Relaxed surfaces of LiNiSn (F-43m)

Miller indices refer to the conventional cell with roughly a = 5.8 Å. A slab's termination, or an adsorbate's site, needn't be the most stable one. Unless it was free, the lattice is the bulk crystal's, which may come from another functional.

A (111) slab (3 Li, 3 Ni and 3 Sn atoms), relaxed in RPBE with the first 3 atoms held:
9
Lattice="4.2666 0 0 -2.1333 3.695 0 0 0 22.9892" pbc="T T F"
Li 2.133 1.232 10.624
Ni 0 0 11.495
Sn 0 2.463 12.366
Li 0 2.463 7.129
Ni 2.133 1.232 8.119
Sn 0 0 8.846
Li 0 0 14.034
Ni 0 2.463 14.99
Sn 2.133 1.232 15.572

A (111) slab with H added as an adsorbate (1 H, 9 Li, 9 Ni and 9 Sn atoms), relaxed in RPBE with the first 18 atoms held:
28
Lattice="0 7.39 0 -6.4 3.695 0 0 0 22.9892" pbc="T T F"
Sn -2.133 1.232 6.167
Sn -4.267 4.927 6.167
Sn 0 4.927 6.167
Ni -4.267 2.463 6.749
Ni 0 2.463 6.749
Ni -2.133 6.158 6.749
Li 0 0 7.705
Li -2.133 3.695 7.705
Li -4.267 7.39 7.705
Sn -4.267 2.463 9.374
Sn 0 2.463 9.374
Sn -2.133 6.158 9.374
Ni 0 0 10.245
Ni -2.133 3.695 10.245
Ni -4.267 7.39 10.245
Li -2.133 1.232 11.116
Li -4.267 4.927 11.116
Li 0 4.927 11.116
Sn -6.387 3.688 12.87
Sn -2.133 3.71 12.87
Sn -4.279 7.383 12.87
Ni -4.267 4.927 13.63
Ni 0 4.927 13.63
Ni -2.133 1.232 13.727
Li -4.124 2.381 14.725
Li -0.142 2.381 14.725
Li -2.133 6.323 14.725
H -2.133 1.232 15.282

A (111) slab with H added as an adsorbate (1 H, 9 Li, 9 Ni and 9 Sn atoms), relaxed in RPBE with the first 18 atoms held:
28
Lattice="0 7.39 0 -6.4 3.695 0 0 0 22.9892" pbc="T T F"
Li -4.267 2.463 5.879
Li 0 2.463 5.879
Li -2.133 6.158 5.879
Ni -2.133 1.232 6.869
Ni -4.267 4.927 6.869
Ni 0 4.927 6.869
Sn 0 0 7.596
Sn -2.133 3.695 7.596
Sn -4.267 7.39 7.596
Li -2.133 1.232 9.374
Li -4.267 4.927 9.374
Li 0 4.927 9.374
Ni 0 0 10.245
Ni -2.133 3.695 10.245
Ni -4.267 7.39 10.245
Sn -4.267 2.463 11.116
Sn 0 2.463 11.116
Sn -2.133 6.158 11.116
Li 0 0.034 12.762
Li -2.104 3.678 12.762
Li -4.296 7.373 12.762
Ni -4.267 2.463 13.718
Ni -2.133 6.158 13.718
Ni 0 2.463 13.859
Sn -4.247 4.915 14.262
Sn 0 4.95 14.262
Sn -2.153 8.61 14.262
H 0 2.463 15.381
